Relaxed structures: P6/mmm ZrB2(10-11) on P63/mmc BaAgP(0001)

5 cells of ZrB2(10-11) on 4 of BaAgP(0001), with [1-543] along [1-210]; the film is strained by +0.0% and −1.8% in the plane and +0.3% along its normal. The learned potential PET-MAD placed the film on the substrate, for up to three pairs of terminations. DFT then relaxed up to 6 Å on each side of the interface, with the rest of the substrate held and the rest of the film rigid, and the same atoms of each slab alone.

The interface (20 Ag, 60 B, 20 Ba, 20 P and 30 Zr atoms), relaxed in r2SCAN+rVV10:
150
Lattice="4.4837 7.7661 0 -8.9675 0 0 0 0 50.4" pbc="T T F"
Ba -4.486 0.079 7.388
Ba -0.002 0.079 7.388
Ag -4.486 5.013 9.032
Ag -0.002 5.013 9.032
P -2.243 6.474 9.082
P 2.241 6.474 9.082
Ag -6.725 1.42 9.29
Ag -2.241 1.42 9.29
P -4.484 2.541 9.431
P -0.001 2.541 9.431
Ba -2.244 3.928 11.423
Ba 2.24 3.928 11.423
Ba -4.487 7.725 11.451
Ba -0.003 7.725 11.451
P -6.726 1.294 13.656
P -2.242 1.294 13.656
Ag -4.484 2.589 13.656
Ag 0 2.589 13.656
P -4.484 5.177 13.656
P 0 5.177 13.656
Ag -2.242 6.472 13.656
Ag 2.242 6.472 13.656
Ba -4.484 0 15.872
Ba 0 0 15.872
Ba -2.242 3.883 15.872
Ba 2.242 3.883 15.872
Ag -6.726 1.294 18.088
Ag -2.242 1.294 18.088
P -4.484 2.589 18.088
P 0 2.589 18.088
Ag -4.484 5.177 18.088
Ag 0 5.177 18.088
P -2.242 6.472 18.088
P 2.242 6.472 18.088
Ba -4.484 0 20.305
Ba 0 0 20.305
Ba -2.242 3.883 20.305
Ba 2.242 3.883 20.305
P -6.726 1.294 22.521
P -2.242 1.294 22.521
Ag -4.484 2.589 22.521
Ag 0 2.589 22.521
P -4.484 5.177 22.521
P 0 5.177 22.521
Ag -2.242 6.472 22.521
Ag 2.242 6.472 22.521
Ba 0.009 0.042 24.791
Ba -4.506 0.054 24.796
Ba -2.272 3.84 24.776
Ba 2.214 3.838 24.771
P 2.2 6.432 26.722
P -2.291 6.432 26.826
P -4.538 2.602 27.01
P -0.02 2.604 26.991
Ag -4.496 5.292 26.966
Ag -0.051 5.311 26.951
Ag -2.179 1.15 27.105
Ag -6.679 1.185 27.192
Ba -2.266 3.791 29.004
Ba 2.195 4.105 28.98
B -6.34 0.255 31.739
B -1.863 1.817 31.709
B 2.622 6.452 31.706
B -6.328 3.355 31.771
B -1.852 4.917 31.753
Zr 0.026 0.248 31.917
Zr -4.455 1.801 31.961
Zr 0.032 3.351 32.032
Zr -4.449 4.912 32.022
Zr 0.032 6.459 31.954
B -2.467 0.246 32.243
B -2.481 3.356 32.241
B 2.007 4.904 32.238
B -6.951 1.796 32.261
B -2.466 6.466 32.262
B -3.624 0.249 33.755
B 0.857 1.795 33.766
B -3.629 3.354 33.77
B 0.855 4.914 33.769
B -3.625 6.471 33.763
Zr -6.147 0.246 34.17
Zr -1.669 1.798 34.156
Zr -6.156 3.351 34.174
Zr -1.671 4.908 34.169
Zr 2.817 6.459 34.156
B -8.677 0.246 34.467
B -4.191 1.797 34.472
B 0.291 3.351 34.485
B -4.191 4.906 34.483
B 0.293 6.46 34.47
B -0.823 0.248 35.961
B -5.305 1.8 35.966
B -0.824 3.353 35.966
B -5.308 4.91 35.966
B -0.822 6.462 35.965
Zr -3.352 0.247 36.312
Zr -7.84 1.8 36.318
Zr -3.355 3.353 36.316
Zr 1.129 4.907 36.316
Zr -3.354 6.46 36.316
B -5.867 0.244 36.677
B -1.383 1.797 36.677
B -5.867 3.351 36.677
B -1.383 4.904 36.677
B 3.101 6.457 36.677
B -6.988 0.244 38.131
B -2.504 1.798 38.131
B -6.988 3.351 38.131
B -2.504 4.904 38.131
B 1.98 6.457 38.131
Zr -0.523 0.245 38.486
Zr -5.007 1.798 38.486
Zr -0.523 3.351 38.486
Zr -5.007 4.904 38.486
Zr -0.523 6.458 38.486
B -3.049 0.244 38.841
B -7.532 1.798 38.841
B -3.049 3.351 38.841
B 1.435 4.904 38.841
B -3.049 6.457 38.841
B -4.159 0.243 40.317
B 0.325 1.796 40.317
B -4.159 3.35 40.317
B 0.325 4.903 40.317
B -4.159 6.456 40.317
Zr -6.68 0.243 40.626
Zr -2.196 1.796 40.626
Zr -6.68 3.35 40.626
Zr -2.196 4.903 40.626
Zr 2.287 6.456 40.626
B -0.233 0.244 41.018
B -4.717 1.797 41.018
B -0.233 3.35 41.018
B -4.717 4.903 41.018
B -0.233 6.457 41.018
B -1.384 0.245 42.572
B -5.868 1.798 42.572
B -1.384 3.351 42.572
B -5.868 4.905 42.572
B -1.384 6.458 42.572
Zr -3.892 0.244 42.807
Zr 0.591 1.798 42.807
Zr -3.892 3.351 42.807
Zr 0.591 4.904 42.807
Zr -3.892 6.457 42.807
B -6.475 0.245 43.05
B -1.992 1.798 43.05
B -6.475 3.352 43.05
B -1.992 4.905 43.05
B 2.492 6.458 43.05

The strained slab of P6/mmm ZrB2(10-11) alone (60 B and 30 Zr atoms), relaxed in r2SCAN+rVV10:
90
Lattice="4.4837 7.7661 0 -8.9675 0 0 0 0 25.6" pbc="T T F"
B -6.305 3.366 7.15
B -6.306 0.259 7.15
B -1.822 1.812 7.15
B -1.822 4.919 7.15
B 2.662 6.472 7.15
Zr 0.047 0.256 7.351
Zr -4.436 1.809 7.351
Zr 0.047 3.362 7.351
Zr -4.436 4.915 7.351
Zr 0.047 6.468 7.351
B -2.441 0.256 7.662
B -6.925 1.81 7.662
B -2.441 3.362 7.662
B 2.042 4.916 7.662
B -2.441 6.469 7.662
B -3.612 0.259 9.157
B 0.872 1.812 9.157
B -3.612 3.365 9.157
B 0.872 4.918 9.157
B -3.612 6.472 9.157
Zr -6.134 0.254 9.57
Zr -1.65 1.807 9.57
Zr -6.134 3.36 9.57
Zr -1.65 4.913 9.57
Zr 2.834 6.466 9.57
B -8.659 0.254 9.87
B -4.175 1.807 9.87
B 0.309 3.36 9.87
B -4.175 4.913 9.87
B 0.309 6.467 9.87
B -0.807 0.255 11.363
B -5.291 1.808 11.363
B -0.807 3.362 11.363
B -5.291 4.915 11.363
B -0.807 6.468 11.363
Zr -3.34 0.254 11.715
Zr -7.824 1.807 11.715
Zr -3.34 3.361 11.715
Zr 1.143 4.914 11.715
Zr -3.34 6.467 11.715
B -5.851 0.252 12.075
B -1.368 1.805 12.075
B -5.851 3.358 12.075
B -1.368 4.912 12.075
B 3.116 6.465 12.075
B -6.973 0.252 13.53
B -2.489 1.805 13.53
B -6.973 3.358 13.53
B -2.489 4.912 13.53
B 1.995 6.465 13.53
Zr -0.508 0.253 13.885
Zr -4.992 1.806 13.885
Zr -0.508 3.359 13.885
Zr -4.992 4.912 13.885
Zr -0.508 6.465 13.885
B -3.033 0.252 14.24
B -7.517 1.805 14.24
B -3.033 3.358 14.24
B 1.45 4.912 14.24
B -3.033 6.465 14.24
B -4.144 0.251 15.716
B 0.34 1.804 15.716
B -4.144 3.357 15.716
B 0.34 4.911 15.716
B -4.144 6.464 15.716
Zr -6.665 0.251 16.025
Zr -2.181 1.804 16.025
Zr -6.665 3.357 16.025
Zr -2.181 4.91 16.025
Zr 2.303 6.464 16.025
B -0.218 0.252 16.416
B -4.701 1.805 16.416
B -0.218 3.358 16.416
B -4.702 4.911 16.416
B -0.218 6.464 16.416
B -1.369 0.253 17.97
B -5.853 1.806 17.97
B -1.369 3.359 17.97
B -5.853 4.912 17.97
B -1.369 6.465 17.97
Zr -3.877 0.252 18.206
Zr 0.607 1.805 18.206
Zr -3.877 3.358 18.206
Zr 0.607 4.912 18.206
Zr -3.877 6.465 18.206
B -6.46 0.253 18.449
B -1.976 1.806 18.449
B -6.46 3.359 18.449
B -1.976 4.912 18.449
B 2.507 6.466 18.449
